Relaxed structures: P4/mmm NbIr(101) on Pbam Y4C5(010)

7 cells of NbIr(101) on 4 of Y4C5(010), with [1-2-1] along [101]; the film is strained by +0.9% and −0.5% in the plane and −0.1% along its normal. The learned potential PET-MAD placed the film on the substrate, for up to three pairs of terminations. DFT then relaxed up to 6 Å on each side of the interface, with the rest of the substrate held and the rest of the film rigid, and the same atoms of each slab alone.

The interface (40 C, 42 Ir, 42 Nb and 32 Y atoms), relaxed in r2SCAN+rVV10:
156
Lattice="3.6613 6.5671 0 -10.9839 6.5671 0 0 0 38.4" pbc="T T F"
Y -5.496 5.007 7.436
Y -1.835 5.007 7.436
Y 1.826 5.007 7.436
Y -5.496 11.575 7.436
C -7.325 6.491 7.935
C -3.664 6.491 7.935
C -0.003 6.491 7.935
C -7.325 13.058 7.935
Y -1.831 1.578 8.323
Y -9.153 8.146 8.323
Y -5.492 8.146 8.323
Y -1.831 8.146 8.323
C -5.493 4.011 9.637
C -1.832 4.011 9.637
C 1.83 4.011 9.637
C -5.493 10.578 9.637
Y -7.321 5.858 10.256
Y -3.66 5.858 10.256
Y 0.001 5.858 10.256
Y -7.322 12.425 10.256
C -9.153 7.525 10.6
C -5.491 7.525 10.6
C -1.83 7.525 10.6
C 1.831 7.525 10.6
C -5.494 4.195 10.963
C -1.833 4.195 10.963
C 1.829 4.195 10.963
C -5.494 10.762 10.963
Y -3.661 2.576 11.423
Y 0 2.576 11.423
Y -7.322 9.143 11.423
Y -3.661 9.143 11.423
C -9.156 7.228 11.901
C -5.494 7.228 11.901
C -1.833 7.228 11.901
C 1.828 7.228 11.901
Y -5.442 4.82 13.274
Y 1.791 4.834 13.347
Y -5.472 11.455 13.326
Y -1.833 4.767 13.464
C -3.614 9.842 13.736
C -3.634 3.168 13.809
C -0.019 3.206 13.775
C -7.345 9.845 13.76
Y -1.815 1.558 14.25
Y -9.167 8.227 14.205
Y -1.841 8.234 14.184
Y -5.507 8.328 14.159
C -5.754 6.209 15.236
C -9.09 5.609 15.843
C 1.825 5.665 15.758
C -5.325 5.19 15.895
Y -7.281 10.42 16.184
Y -0.002 3.718 16.348
C -1.894 5.314 16.309
Y -3.603 10.287 16.261
Y -3.67 3.568 16.43
C -9.136 8.722 16.427
C -1.747 1.993 16.505
C -1.91 8.502 16.505
C -5.504 8.791 16.497
Y -3.811 6.907 16.8
Y -7.246 7.201 16.904
Y -0.084 6.924 17.044
C 1.879 5.308 17.064
Y 0.098 0.449 17.166
C -8.847 5.419 17.155
C -2.057 5.315 17.707
C -9.1 8.905 17.786
C -1.732 2.185 17.856
C -2.145 8.606 17.854
C -5.298 8.769 17.862
Nb 1.988 4.492 18.999
Nb -8.14 5.319 19.196
Ir -0.031 2.497 19.352
Ir -0.543 5.331 19.397
Ir -5.759 7.196 19.384
Nb -3.79 9.08 19.378
Nb -2.667 3.417 19.486
Ir -5.416 4.409 19.521
Nb -3.217 6.031 19.541
Nb 1.457 7.359 19.636
Nb -8.495 8.017 19.629
Ir -1.106 8.214 19.556
Ir -6.435 9.945 19.561
Ir -7.048 12.681 19.809
Nb -0.904 3.828 21.731
Ir 1.27 5.646 21.676
Nb -6.196 5.748 21.695
Ir -3.969 7.559 21.709
Ir -9.282 9.432 21.693
Ir -4.559 10.368 21.704
Ir -3.032 1.939 21.82
Ir -3.558 4.745 21.811
Nb -1.361 6.533 21.783
Ir -8.779 6.55 21.826
Nb -6.595 8.397 21.793
Nb -1.977 9.479 21.791
Nb -0.377 1.108 21.851
Nb -7.201 11.166 21.866
Ir -1.342 2.26 24.073
Nb -3.957 3.198 24.073
Ir -6.572 4.136 24.073
Nb 0.75 4.136 24.073
Ir -1.865 5.074 24.073
Nb -4.48 6.013 24.073
Ir 2.842 6.013 24.073
Ir -7.096 6.951 24.073
Nb 0.227 6.951 24.073
Nb -9.711 7.889 24.073
Ir -2.388 7.889 24.073
Nb -5.003 8.827 24.073
Ir -7.619 9.765 24.073
Nb -5.526 11.642 24.073
Ir 0.323 2.592 26.363
Nb -2.292 3.53 26.363
Ir -4.908 4.468 26.363
Nb 2.415 4.468 26.363
Nb -7.523 5.406 26.363
Ir -0.2 5.406 26.363
Ir -10.138 6.344 26.363
Nb -2.816 6.344 26.363
Ir -5.431 7.282 26.363
Nb 1.892 7.282 26.363
Nb -8.046 8.221 26.363
Ir -0.723 8.221 26.363
Nb -3.339 9.159 26.363
Ir -5.954 10.097 26.363
Nb -0.118 1.071 28.58
Nb -0.641 3.886 28.58
Nb -5.872 5.762 28.58
Nb -1.164 6.7 28.58
Nb -6.395 8.577 28.58
Nb -1.687 9.515 28.58
Nb -6.918 11.391 28.58
Ir -2.766 1.989 28.802
Ir -3.29 4.804 28.802
Ir 1.418 5.742 28.802
Ir -8.52 6.68 28.802
Ir -3.813 7.618 28.802
Ir -9.043 9.495 28.802
Ir -4.336 10.433 28.802
Ir -0.343 2.476 30.829
Ir -5.574 4.353 30.829
Ir -0.866 5.291 30.829
Ir -6.097 7.167 30.829
Ir -1.389 8.105 30.829
Ir -6.62 9.981 30.829
Ir -7.143 12.796 30.829
Nb -2.96 3.418 31.018
Nb 1.748 4.357 31.018
Nb -8.19 5.295 31.018
Nb -3.483 6.233 31.018
Nb 1.225 7.171 31.018
Nb -8.713 8.109 31.018
Nb -4.006 9.047 31.018

The slab of Pbam Y4C5(010) alone (40 C and 32 Y atoms), relaxed in r2SCAN+rVV10:
72
Lattice="3.6613 6.5671 0 -10.9839 6.5671 0 0 0 24" pbc="T T F"
Y -5.496 5.007 6.802
Y -1.835 5.007 6.802
Y 1.826 5.007 6.802
Y -5.496 11.575 6.802
C -7.325 6.491 7.3
C -3.664 6.491 7.3
C -0.003 6.491 7.3
C -7.325 13.058 7.3
Y -1.831 1.578 7.688
Y -9.153 8.146 7.688
Y -5.492 8.146 7.688
Y -1.831 8.146 7.688
C -5.493 4.011 9.002
C -1.832 4.011 9.002
C 1.83 4.011 9.002
C -5.493 10.578 9.002
Y -7.321 5.858 9.621
Y -3.66 5.858 9.621
Y 0.001 5.858 9.621
Y -7.322 12.425 9.621
C -9.153 7.525 9.965
C -5.491 7.525 9.965
C -1.83 7.525 9.965
C 1.831 7.525 9.965
C -5.494 4.195 10.329
C -1.833 4.195 10.329
C 1.829 4.195 10.329
C -5.494 10.762 10.329
Y -3.661 2.576 10.788
Y 0 2.576 10.788
Y -7.322 9.143 10.788
Y -3.661 9.143 10.788
C -9.156 7.228 11.266
C -5.494 7.228 11.266
C -1.833 7.228 11.266
C 1.828 7.228 11.266
Y -5.474 4.861 12.631
Y -1.846 4.856 12.625
Y 1.85 4.862 12.631
Y -5.507 11.423 12.626
C -3.668 3.275 13.22
C 0.009 3.295 13.162
C -7.328 9.841 13.219
C -3.653 9.86 13.166
Y -1.839 1.627 13.603
Y -9.165 8.205 13.612
Y -5.502 8.194 13.604
Y -1.842 8.204 13.613
C -9.126 5.989 14.95
C -5.463 6.035 14.975
C -1.806 5.988 14.95
C 1.862 6.038 14.975
Y 0.014 3.913 15.455
Y -3.648 10.474 15.462
Y -3.653 3.799 15.618
Y -7.318 10.367 15.62
C -1.774 2.263 15.936
C -5.442 8.829 15.94
C -9.238 8.866 15.979
C -1.908 8.862 15.982
C -5.447 5.544 16.194
C 1.869 5.544 16.194
C -9.096 5.595 16.192
C -1.779 5.597 16.194
Y 0.053 0.609 16.734
Y -3.606 7.169 16.758
Y -7.216 7.096 16.954
Y 0.106 7.095 16.954
C -1.773 2.122 17.228
C -8.906 8.656 17.218
C -5.417 8.684 17.23
C -1.593 8.653 17.224

The strained slab of P4/mmm NbIr(101) alone (42 Ir and 42 Nb atoms), relaxed in r2SCAN+rVV10:
84
Lattice="3.6613 6.5671 0 -10.9839 6.5671 0 0 0 25.6" pbc="T T F"
Nb -3.298 3.29 6.956
Nb 1.41 4.229 6.954
Nb -8.528 5.165 6.956
Nb -3.821 6.106 6.955
Nb 0.887 7.041 6.955
Nb -9.051 7.982 6.955
Nb -4.343 8.918 6.955
Ir -0.701 2.351 7.218
Ir -5.93 4.227 7.217
Ir -1.224 5.165 7.217
Ir -6.455 7.041 7.217
Ir -1.745 7.98 7.217
Ir -6.977 9.856 7.216
Ir -7.499 12.671 7.217
Ir -2.959 1.909 9.223
Ir -3.482 4.724 9.223
Ir 1.226 5.661 9.223
Ir -8.712 6.6 9.223
Ir -4.005 7.538 9.223
Ir -9.236 9.414 9.223
Ir -4.528 10.352 9.223
Nb -0.351 0.953 9.437
Nb -0.874 3.768 9.436
Nb -6.104 5.644 9.436
Nb -1.397 6.582 9.436
Nb -6.627 8.459 9.436
Nb -1.92 9.396 9.436
Nb -7.15 11.273 9.436
Ir -1.323 2.248 11.656
Nb -3.938 3.186 11.656
Ir -6.553 4.124 11.656
Nb 0.769 4.124 11.656
Ir -1.846 5.062 11.656
Nb -4.461 6 11.656
Ir 2.861 6 11.656
Ir -7.076 6.938 11.656
Nb 0.246 6.939 11.656
Nb -9.692 7.877 11.656
Ir -2.369 7.877 11.656
Nb -4.984 8.815 11.656
Ir -7.6 9.753 11.656
Nb -5.507 11.629 11.656
Ir 0.342 2.579 13.946
Nb -2.273 3.518 13.946
Ir -4.889 4.456 13.946
Nb 2.434 4.456 13.946
Nb -7.504 5.394 13.946
Ir -0.181 5.394 13.946
Ir -10.119 6.332 13.946
Nb -2.796 6.332 13.946
Ir -5.412 7.27 13.946
Nb 1.911 7.27 13.946
Nb -8.027 8.209 13.946
Ir -0.704 8.209 13.946
Nb -3.32 9.147 13.946
Ir -5.935 10.085 13.946
Nb -0.099 1.059 16.163
Nb -0.622 3.874 16.163
Nb -5.853 5.75 16.163
Nb -1.145 6.688 16.163
Nb -6.376 8.564 16.163
Nb -1.668 9.503 16.163
Nb -6.899 11.379 16.163
Ir -2.748 1.977 16.385
Ir -3.271 4.792 16.385
Ir 1.437 5.73 16.385
Ir -8.501 6.668 16.385
Ir -3.794 7.606 16.385
Ir -9.024 9.482 16.385
Ir -4.317 10.421 16.385
Ir -0.324 2.464 18.413
Ir -5.555 4.34 18.413
Ir -0.847 5.278 18.413
Ir -6.078 7.155 18.413
Ir -1.37 8.093 18.413
Ir -6.601 9.969 18.413
Ir -7.124 12.784 18.413
Nb -2.941 3.406 18.601
Nb 1.767 4.344 18.601
Nb -8.171 5.283 18.601
Nb -3.464 6.221 18.601
Nb 1.244 7.159 18.601
Nb -8.694 8.097 18.601
Nb -3.987 9.035 18.601

The interface (40 C, 42 Ir, 42 Nb and 32 Y atoms), relaxed in r2SCAN+rVV10:
156
Lattice="3.6613 6.5671 0 -10.9839 6.5671 0 0 0 38.4" pbc="T T F"
C -5.495 4.335 7.091
C -1.833 4.335 7.091
C 1.828 4.335 7.091
C -5.495 10.902 7.091
Y -7.328 5.945 7.528
Y -3.667 5.945 7.528
Y -0.005 5.945 7.528
Y -7.328 12.512 7.528
C -9.156 7.551 7.973
C -5.495 7.551 7.973
C -1.834 7.551 7.973
C 1.828 7.551 7.973
C -5.498 4.34 8.387
C -1.837 4.34 8.387
C 1.824 4.34 8.387
C -5.498 10.907 8.387
Y -3.664 2.66 8.724
Y -0.003 2.66 8.724
Y -7.326 9.227 8.724
Y -3.664 9.227 8.724
C -9.156 7.207 9.251
C -5.495 7.207 9.251
C -1.834 7.207 9.251
C 1.828 7.207 9.251
Y -5.494 4.906 10.694
Y -1.833 4.907 10.694
Y 1.828 4.907 10.694
Y -5.495 11.474 10.694
C -3.664 3.276 11.127
C -0.003 3.276 11.127
C -7.325 9.843 11.127
C -3.664 9.843 11.127
Y -1.83 1.682 11.653
Y -9.153 8.249 11.653
Y -5.492 8.249 11.653
Y -1.83 8.249 11.653
C -9.142 5.871 13.011
C -5.499 5.904 13.04
C 1.837 5.88 13.05
C -1.845 5.885 13.118
Y -3.671 3.998 13.505
Y -0.002 4.075 13.524
Y -3.676 10.534 13.496
Y -7.302 10.613 13.503
C -5.495 8.925 13.88
C -1.849 8.913 13.911
C -1.831 2.396 13.97
C -9.137 8.977 14.012
C -5.523 5.591 14.336
C -9.156 5.691 14.33
C -1.823 5.662 14.442
C 1.842 5.747 14.384
Y -7.277 7.25 14.639
Y 0.014 0.755 14.688
Y -3.701 7.217 14.694
Y -0.026 7.319 14.782
C -9.118 9.693 15.134
C -1.837 2.897 15.199
C -5.494 9.193 15.182
C -1.906 9.187 15.209
Y -5.688 4.885 16.621
Y -5.485 11.662 16.644
Y 1.931 5.151 16.723
Y -1.83 5.028 16.758
C -7.356 6.691 16.962
C -10.772 6.903 17.101
C -3.882 6.455 17.176
C 0.042 6.758 17.232
Y -8.94 8.497 17.21
Y -1.692 1.834 17.432
Y -5.575 8.264 17.376
Y -2.105 8.194 17.486
Ir -7.484 6.392 18.994
Nb -4.218 5.924 19.174
Nb 0.106 6.481 19.299
Nb -10.234 6.943 19.256
Ir -3.014 10.255 19.328
Nb 0.583 3.436 19.697
Ir -7.759 9.149 19.716
Nb -4.087 3.041 19.838
Ir 2.49 5.307 19.834
Nb -5.722 11.001 19.828
Ir -1.537 1.696 20.039
Ir -1.787 4.555 19.96
Ir -2.224 7.417 20.107
Nb -4.974 8.406 20.093
Nb -6.6 5.124 21.716
Ir 1.111 2.11 21.857
Ir 0.56 5.002 21.916
Ir -3.987 4.181 22.028
Ir -9.276 5.975 21.983
Nb -7.23 7.778 21.991
Ir 0.086 7.866 21.961
Nb 2.709 6.736 22.133
Ir -4.551 6.891 22.093
Nb -2.491 9.063 22.119
Nb -7.808 10.543 22.089
Nb -1.429 3.09 22.239
Nb -1.895 6.063 22.222
Ir -5.12 9.792 22.197
Ir -0.475 1.89 24.361
Nb -3.091 2.828 24.361
Ir -5.706 3.766 24.361
Nb 1.617 3.766 24.361
Ir -0.998 4.705 24.361
Nb -3.614 5.643 24.361
Ir -6.229 6.581 24.361
Nb 1.094 6.581 24.361
Nb -8.844 7.519 24.361
Ir -1.522 7.519 24.361
Nb -4.137 8.457 24.361
Ir -6.752 9.396 24.361
Nb -4.66 11.272 24.361
Ir -7.275 12.21 24.361
Ir -2.14 1.558 26.651
Nb -0.048 3.435 26.651
Ir -2.663 4.373 26.651
Nb -5.278 5.311 26.651
Ir 2.044 5.311 26.651
Ir -7.894 6.249 26.651
Nb -0.571 6.249 26.651
Nb -10.509 7.187 26.651
Ir -3.186 7.187 26.651
Nb -5.802 8.126 26.651
Ir -8.417 9.064 26.651
Nb -1.094 9.064 26.651
Ir -3.709 10.002 26.651
Nb -6.325 10.94 26.651
Nb -1.699 3.079 28.868
Nb -6.93 4.955 28.868
Nb -2.222 5.893 28.868
Nb 2.485 6.831 28.868
Nb -7.453 7.77 28.868
Nb -2.745 8.708 28.868
Nb -7.976 10.584 28.868
Ir 0.949 2.161 29.09
Ir -4.281 4.037 29.09
Ir 0.426 4.975 29.09
Ir -9.512 5.913 29.09
Ir -4.804 6.852 29.09
Ir -0.097 7.79 29.09
Ir -5.327 9.666 29.09
Ir -1.474 1.674 31.118
Ir -1.997 4.488 31.118
Ir 2.71 5.427 31.118
Ir -7.228 6.365 31.118
Ir -2.52 7.303 31.118
Ir -7.751 9.179 31.118
Ir -3.043 10.117 31.118
Nb -4.088 2.608 31.307
Nb 0.619 3.546 31.307
Nb -4.611 5.422 31.307
Nb 0.096 6.361 31.307
Nb -9.842 7.299 31.307
Nb -5.134 8.237 31.307
Nb -5.657 11.051 31.307
